Relaxed structures from a DFT study of a stack of Al2O3 on Al0.25Ga0.75N(0001)

They can include metastable forms and reference structures, such as a clean host or a free molecule. Learned potentials proposed many of the starting structures, and made any amorphous part.

A periodic cell (Al71Ga56H4N75O79), relaxed in r2SCAN:
285
Lattice="11.4785 0 0 -0.4415 11.47 0 -0.3357 -0.4538 23.5157" pbc="T T T"
N 3.488 0.887 0.016
N 5.574 3.179 0.039
N 2.526 4 0.123
N 10.946 4.796 0.114
N 7.84 5.496 0.067
N 0.798 10.092 0.062
N 0.352 1.683 0.197
N 8.719 2.399 0.151
N 4.708 6.291 0.204
N 6.917 8.594 0.186
N 6.532 0.165 0.316
N 1.732 7.082 0.278
N 10.037 7.844 0.327
N 3.945 9.329 0.255
N 9.11 10.922 0.33
Al 5.171 1.459 0.727
Ga 2.178 2.179 0.723
Ga 10.471 3.007 0.749
Ga 7.345 3.72 0.687
Ga 4.319 4.465 0.767
Ga 1.216 5.255 0.805
Ga 9.567 6 0.81
Ga 6.536 6.764 0.781
Al 3.483 7.574 0.846
Ga 2.562 10.624 0.76
Ga 10.953 11.34 0.806
Al 8.28 0.72 0.881
Ga 0.351 8.353 0.852
Ga 8.663 9.093 0.9
Al 5.662 9.837 0.861
N 5.166 1.393 2.673
N 2.148 2.169 2.7
N 10.51 2.97 2.704
N 7.393 3.726 2.688
N 4.31 4.49 2.728
N 6.518 6.799 2.737
N 3.392 7.559 2.733
N 5.655 9.893 2.748
N 2.547 10.669 2.722
N 10.943 11.372 2.75
N 8.235 0.683 2.76
N 1.234 5.304 2.758
N 9.607 6.013 2.765
N 0.389 8.306 2.793
N 8.719 9.091 2.817
Al 6.497 0.184 3.341
Al 3.438 0.932 3.336
Ga 5.633 3.193 3.32
Ga 2.542 3.976 3.343
Ga 3.864 9.364 3.347
Ga 0.36 1.698 3.353
Ga 8.73 2.476 3.353
Ga 10.945 4.746 3.38
Ga 7.826 5.502 3.358
Ga 4.747 6.283 3.352
Al 1.677 7.045 3.375
Ga 10.064 7.806 3.382
Ga 6.946 8.579 3.406
Ga 0.803 10.115 3.396
Ga 9.158 10.892 3.392
N 6.518 0.178 5.241
N 3.402 0.896 5.254
N 0.309 1.722 5.313
N 8.781 2.476 5.314
N 5.642 3.213 5.279
N 2.54 3.976 5.297
N 10.924 4.705 5.341
N 7.808 5.544 5.313
N 4.792 6.314 5.311
N 1.662 7.035 5.274
N 10.031 7.838 5.334
N 3.836 9.387 5.3
N 0.823 10.126 5.343
N 9.169 10.838 5.346
N 6.986 8.561 5.357
Ga 8.282 0.68 5.925
Ga 5.173 1.429 5.902
Ga 2.095 2.191 5.944
Al 10.502 2.957 5.948
Ga 7.413 3.732 5.917
Ga 4.317 4.506 5.89
Ga 1.22 5.254 5.95
Ga 9.603 6.025 5.92
Al 6.527 6.805 5.91
Ga 3.426 7.58 5.915
Ga 0.344 8.326 5.937
Al 8.732 9.085 5.93
Ga 5.63 9.867 5.915
Al 2.548 10.632 5.925
Ga 11.386 -0.082 5.96
N 4.27 4.495 7.832
N 6.533 6.807 7.798
N 8.753 9.097 7.827
N 2.567 10.607 7.826
N -0.058 -0.051 7.92
N 8.285 0.705 7.885
N 5.16 1.445 7.854
N 2.058 2.227 7.924
N 10.498 2.903 7.86
N 7.439 3.699 7.872
N 1.251 5.225 7.927
N 9.618 6.011 7.863
N 3.432 7.623 7.869
N 0.348 8.315 7.886
N 5.584 9.875 7.864
Ga 5.628 3.236 8.44
Ga 4.758 6.299 8.414
Ga 6.962 8.617 8.441
Ga 6.502 0.192 8.502
Ga 3.396 0.921 8.511
Al 0.331 1.688 8.543
Al 8.749 2.447 8.465
Al 2.573 3.969 8.479
Ga 10.907 4.719 8.506
Ga 7.84 5.523 8.468
Ga 1.679 7.053 8.507
Ga 10.057 7.793 8.507
Al 3.856 9.378 8.472
Ga 0.808 10.095 8.536
Ga 9.194 10.884 8.501
N 8.778 2.465 10.35
N 4.768 6.279 10.334
N 5.605 3.271 10.377
N 2.655 3.98 10.39
N 7.813 5.535 10.418
N 6.939 8.697 10.376
N 3.856 9.415 10.37
N 9.215 10.883 10.448
N 6.461 0.205 10.465
N 3.369 0.89 10.483
N 0.304 1.682 10.494
N 10.877 4.696 10.479
N 1.694 7.03 10.482
N 10.062 7.759 10.455
N 0.851 10.046 10.503
Ga 7.407 3.714 10.918
Ga 1.236 5.2 10.89
Ga 5.125 1.514 11.031
Al 10.46 2.93 11.047
Al 4.385 4.563 10.986
Ga 6.504 6.864 10.96
Ga 3.496 7.598 10.975
Ga 8.748 9.107 11.002
Al 5.597 9.907 10.991
Ga 8.28 0.683 11.067
Ga 2.085 2.229 11.066
Ga 0.34 8.257 11.145
Al 2.554 10.599 11.114
Ga -0.06 -0.184 11.186
Ga 9.541 6.008 11.174
H 8.31 0.687 12.601
O 4.745 4.765 12.747
O 1.168 4.992 12.721
O 6.601 7.338 12.727
O 5.342 9.902 12.732
O 7.341 3.366 12.753
O 3.875 7.476 12.779
O 9.069 8.959 12.825
O 4.737 2.025 12.852
O 10.411 2.976 12.873
O 2.595 10.785 12.911
O 1.873 2.425 12.989
O 9.008 6.105 13.008
O 0.236 7.877 13.048
O -0.243 10.727 12.991
Al 5.695 3.39 13.626
Al 8.16 7.643 13.557
Al 8.766 2.849 13.75
Al 0.518 3.566 13.671
Al 5.325 8.286 13.697
Al 3.99 6.028 13.803
Al 0.84 6.375 13.784
Al 4.173 10.731 13.833
Al 10.576 9.191 13.949
Al 3.321 2.172 13.988
Al 1.144 11.159 14.188
O 8.691 1.28 14.625
O -0.359 5.35 14.598
O 2.407 6.171 14.656
O 5.548 0.398 14.819
O 4.144 3.549 14.841
Al 9.338 5.7 14.796
O 6.968 8.558 14.756
O 5.105 6.769 14.92
O 4.246 9.302 14.867
O 3.099 0.697 15
O 9.605 7.598 14.987
O 0.441 0.804 15.059
O 6.686 2.913 15.088
O 9.032 3.948 15.057
O 0.754 9.653 15.123
O 9.478 10.192 15.12
Al 10.169 0.445 15.26
Al 7.047 1.087 15.439
O 0.867 3.355 15.404
O 7.527 5.848 15.523
Al 8.004 9.543 15.846
Al 6.512 7.231 16.012
Al 7.501 4.137 16.183
Al -0.111 4.742 16.333
Al 4.512 0.758 16.356
Al 2.356 6.355 16.425
O 7.269 11.011 16.415
Al 0.557 1.929 16.554
Al 4.351 3.871 16.584
Al 4.032 9.032 16.558
O 2.517 8.104 16.737
O 10.312 1.28 16.784
O 9.749 5.691 16.819
Al 0.993 9.119 16.775
O 0.74 6.146 16.881
Al 9.652 7.474 16.907
O 6.151 1.342 17.041
O 7.99 8.168 16.982
O 3.817 2.274 17.13
O 5.931 4.427 17.229
O 5.313 7.947 17.223
O 3.269 5.12 17.293
O 10.81 8.782 17.3
O 3.952 10.664 17.298
O -0.206 3.411 17.551
O 8.488 3.703 17.669
Al 7.161 0.293 17.938
O 1.514 1.324 17.992
Al 9.611 2.385 17.953
O 1.57 9.811 18.365
Al 9.078 5.25 18.558
O 8.485 1.111 18.656
Al 3.267 2.237 18.81
O 9.725 7.122 18.865
Al 5.066 7.582 18.945
Al 10.273 9.208 18.975
Al 1.519 -0.081 19.103
Al 5.888 4.547 19.052
O 5.898 10.708 19.092
O 2.103 3.594 19.209
Al 2.922 5.223 19.244
O 8.677 10.021 19.207
Al 4.082 10.572 19.217
O -0.635 10.923 19.183
Al 0.276 3.365 19.336
O 4.646 5.92 19.307
O 3.742 8.732 19.264
O 1.685 6.564 19.36
O 3.398 0.53 19.472
O 10.557 2.062 19.483
O 4.786 3.191 19.528
O 10.641 4.845 19.497
Al 1.944 8.368 19.526
Al 9.844 0.392 19.566
O 7.525 5.126 19.574
Al -0.183 6.576 19.694
Al 7.104 9.603 19.723
O 6.494 8.009 19.806
O 0.118 8.432 19.954
O 1.578 -0.343 21.021
O 6.705 1.989 21.218
O 0.541 3.526 21.22
O 3.036 5.039 21.175
O 3.98 10.531 21.194
O 9.288 0.525 21.292
O 2.044 8.588 21.348
O 3.398 2.205 21.43
Al 5.219 2.85 21.416
O 5.787 4.676 21.422
O 8.926 3.765 21.47
Al 7.583 5.045 21.512
O 10.814 6.288 21.459
O 7.227 9.675 21.495
Al 3.178 0.378 21.551
O 8.013 6.841 21.605
O 4.816 7.557 21.598
O 10.013 9.195 21.62
Al 0.468 9.518 21.627
Al 10.585 4.464 21.712
Al 8.325 2.035 21.768
Al 2.232 3.555 21.756
Al 6.618 7.991 21.755
Al 4.461 5.811 21.852
Al 3.666 8.922 21.906
Al 9.623 7.458 22.016
Al 8.739 10.393 22.027
H 0.012 1.207 22.691
H 6.225 -0.307 22.806
H 1.361 6.649 22.773

A periodic cell (Al71Ga56H4N75O79), relaxed in HSE06:
285
Lattice="11.4785 0 0 -0.4415 11.47 0 -0.3357 -0.4538 23.5157" pbc="T T T"
N 3.487 0.887 0.018
N 5.572 3.18 0.047
N 2.526 4 0.122
N 10.947 4.795 0.119
N 7.838 5.496 0.074
N 0.798 10.092 0.067
N 0.353 1.684 0.206
N 8.72 2.399 0.158
N 4.706 6.292 0.209
N 6.916 8.595 0.19
N 6.531 0.165 0.323
N 1.731 7.083 0.286
N 10.036 7.845 0.33
N 3.943 9.33 0.256
N 9.111 10.923 0.331
Al 5.169 1.46 0.731
Ga 2.179 2.18 0.726
Ga 7.344 3.72 0.69
Ga 10.472 3.007 0.755
Ga 4.316 4.465 0.77
Ga 1.218 5.255 0.807
Ga 9.567 6.001 0.81
Ga 6.534 6.765 0.783
Ga 2.562 10.625 0.761
Ga 10.952 11.341 0.811
Al 8.279 0.719 0.885
Al 3.482 7.575 0.851
Ga 0.351 8.354 0.855
Ga 8.662 9.095 0.901
Al 5.66 9.837 0.864
N 5.164 1.395 2.676
N 2.147 2.17 2.703
N 10.509 2.971 2.709
N 7.391 3.727 2.691
N 4.309 4.491 2.73
N 6.516 6.8 2.739
N 3.392 7.562 2.738
N 2.545 10.67 2.723
N 8.235 0.683 2.763
N 1.234 5.303 2.761
N 9.606 6.014 2.766
N 0.387 8.308 2.797
N 8.719 9.091 2.818
N 5.654 9.892 2.751
N 10.942 11.372 2.754
Al 6.496 0.184 3.34
Al 3.437 0.932 3.338
Ga 5.632 3.195 3.321
Ga 2.543 3.977 3.346
Ga 3.862 9.367 3.349
Ga 0.359 1.699 3.355
Ga 8.729 2.477 3.354
Ga 10.944 4.748 3.381
Ga 7.825 5.503 3.358
Ga 4.747 6.284 3.353
Al 1.676 7.045 3.376
Ga 10.062 7.807 3.383
Ga 6.947 8.579 3.406
Ga 0.803 10.117 3.399
Ga 9.157 10.89 3.394
N 6.517 0.179 5.241
N 3.4 0.898 5.256
N 0.309 1.722 5.314
N 8.779 2.477 5.314
N 5.641 3.215 5.28
N 2.54 3.977 5.299
N 10.923 4.707 5.342
N 7.807 5.544 5.313
N 4.791 6.315 5.312
N 1.661 7.036 5.276
N 10.031 7.838 5.335
N 3.836 9.388 5.3
N 0.822 10.128 5.345
N 9.169 10.839 5.347
N 6.985 8.563 5.358
Ga 8.282 0.681 5.924
Ga 5.172 1.43 5.9
Ga 2.093 2.193 5.945
Al 10.501 2.958 5.946
Ga 7.411 3.734 5.917
Ga 4.316 4.507 5.89
Ga 1.219 5.254 5.95
Ga 9.601 6.026 5.921
Al 6.527 6.806 5.91
Ga 3.426 7.582 5.915
Ga 0.344 8.328 5.936
Al 8.731 9.086 5.931
Ga 5.629 9.869 5.913
Al 2.548 10.632 5.924
Ga 11.386 -0.08 5.962
N 4.269 4.497 7.832
N 6.532 6.808 7.798
N 8.752 9.1 7.828
N 2.566 10.608 7.825
N -0.058 -0.05 7.92
N 8.284 0.707 7.884
N 5.159 1.447 7.852
N 2.057 2.229 7.923
N 10.498 2.906 7.858
N 7.436 3.701 7.87
N 1.25 5.227 7.927
N 9.617 6.013 7.863
N 3.432 7.623 7.869
N 0.348 8.316 7.886
N 5.584 9.877 7.861
Ga 5.626 3.236 8.438
Ga 4.757 6.299 8.413
Ga 6.96 8.62 8.437
Ga 6.5 0.193 8.5
Ga 3.395 0.923 8.509
Al 0.329 1.691 8.542
Al 8.748 2.45 8.458
Al 2.571 3.971 8.478
Ga 10.906 4.719 8.504
Ga 7.84 5.524 8.466
Ga 1.679 7.054 8.506
Ga 10.057 7.794 8.504
Al 3.856 9.38 8.467
Ga 0.809 10.096 8.535
Ga 9.194 10.887 8.499
N 8.777 2.473 10.342
N 4.769 6.28 10.334
N 5.603 3.272 10.375
N 2.652 3.982 10.39
N 7.811 5.538 10.416
N 6.939 8.7 10.372
N 3.854 9.415 10.365
N 9.216 10.885 10.447
N 6.461 0.208 10.463
N 3.367 0.893 10.479
N 0.304 1.683 10.494
N 10.876 4.7 10.475
N 1.694 7.03 10.48
N 10.062 7.761 10.452
N 0.851 10.045 10.501
Ga 7.405 3.717 10.916
Ga 1.234 5.201 10.889
Ga 5.124 1.515 11.025
Al 10.458 2.934 11.041
Al 4.384 4.563 10.985
Ga 6.505 6.868 10.958
Ga 3.496 7.599 10.97
Ga 8.748 9.108 10.999
Al 5.594 9.909 10.986
Ga 8.283 0.69 11.054
Ga 2.085 2.232 11.065
Ga 0.34 8.256 11.143
Al 2.554 10.602 11.109
Ga -0.058 -0.183 11.182
Ga 9.538 6.012 11.17
H 8.322 0.72 12.594
O 7.336 3.366 12.749
O 1.156 4.99 12.72
O 6.607 7.35 12.722
O 5.334 9.908 12.727
O 4.74 2.021 12.845
O 4.737 4.76 12.752
O 3.883 7.481 12.771
O 9.076 8.959 12.821
O 10.406 2.978 12.867
O 2.593 10.787 12.906
O 1.879 2.428 12.989
O 9.007 6.113 13.006
O 0.239 7.874 13.047
O -0.237 10.727 12.989
Al 5.693 3.382 13.627
Al 8.165 7.648 13.556
Al 8.758 2.849 13.748
Al 0.513 3.561 13.665
Al 5.329 8.295 13.692
Al 3.998 6.041 13.796
Al 0.838 6.371 13.785
Al 4.167 10.735 13.833
Al 10.582 9.194 13.944
Al 3.328 2.159 13.983
Al 1.143 11.151 14.189
O 8.698 1.279 14.622
O -0.364 5.357 14.598
O 2.414 6.169 14.647
O 5.552 0.399 14.816
O 4.156 3.523 14.847
Al 9.334 5.705 14.794
O 6.974 8.561 14.752
O 5.111 6.78 14.911
O 4.251 9.306 14.866
O 3.109 0.683 14.991
O 9.027 3.955 15.049
O 9.597 7.601 14.988
O 0.448 0.797 15.068
O 6.699 2.909 15.083
O 0.751 9.646 15.123
O 9.486 10.194 15.114
Al 10.175 0.446 15.26
Al 7.053 1.082 15.434
O 0.843 3.351 15.399
O 7.526 5.851 15.534
Al 8.017 9.54 15.837
Al 6.516 7.239 16.005
Al 7.506 4.137 16.182
Al -0.116 4.74 16.328
Al 4.522 0.75 16.354
Al 2.361 6.345 16.418
O 7.281 11.008 16.404
Al 0.554 1.93 16.558
Al 4.357 3.854 16.589
Al 4.033 9.026 16.554
O 2.518 8.097 16.728
O 10.315 1.285 16.78
O 9.751 5.689 16.819
Al 0.991 9.104 16.772
O 0.747 6.138 16.868
Al 9.647 7.469 16.909
O 6.16 1.329 17.033
O 7.99 8.173 16.979
O 3.823 2.26 17.137
O 5.934 4.411 17.232
O 5.313 7.944 17.222
O 3.273 5.109 17.288
O 10.808 8.773 17.302
O 3.956 10.657 17.298
O -0.202 3.412 17.554
O 8.495 3.702 17.667
Al 7.17 0.28 17.927
O 1.512 1.327 18.001
Al 9.615 2.384 17.953
O 1.563 9.802 18.362
O 8.491 1.101 18.647
Al 9.081 5.243 18.559
Al 3.264 2.233 18.814
O 9.724 7.111 18.862
Al 5.064 7.584 18.944
Al 10.28 9.211 18.975
Al 1.521 -0.087 19.102
Al 5.887 4.545 19.053
O 5.903 10.704 19.087
O 2.104 3.591 19.218
Al 2.925 5.22 19.245
O 8.683 10.016 19.221
Al 4.083 10.568 19.213
O -0.634 10.924 19.185
Al 0.275 3.364 19.338
O 4.646 5.92 19.302
O 3.738 8.73 19.264
O 1.681 6.562 19.36
O 3.396 0.523 19.471
O 10.554 2.063 19.483
O 4.784 3.195 19.534
O 10.641 4.841 19.5
Al 1.94 8.366 19.528
Al 9.844 0.392 19.568
O 7.526 5.117 19.577
Al -0.188 6.572 19.695
Al 7.106 9.603 19.729
O 6.485 8.015 19.813
O 0.113 8.427 19.958
O 1.581 -0.348 21.02
O 6.706 2.004 21.229
O 0.541 3.528 21.221
O 3.04 5.038 21.176
O 3.977 10.527 21.191
O 9.282 0.527 21.293
O 2.041 8.586 21.347
O 3.399 2.2 21.43
Al 5.217 2.856 21.42
O 5.785 4.68 21.427
Al 3.178 0.373 21.55
O 8.926 3.765 21.481
Al 7.582 5.043 21.517
O 10.805 6.286 21.459
O 7.229 9.673 21.5
O 8.008 6.841 21.61
O 4.814 7.556 21.603
O 10.017 9.195 21.628
Al 0.469 9.517 21.631
Al 10.585 4.463 21.715
Al 8.322 2.038 21.778
Al 2.234 3.554 21.752
Al 6.615 7.991 21.76
Al 4.46 5.811 21.857
Al 3.662 8.921 21.905
Al 9.619 7.458 22.018
Al 8.74 10.393 22.027
H 0.01 1.208 22.703
H 6.224 -0.309 22.815
H 1.365 6.653 22.782
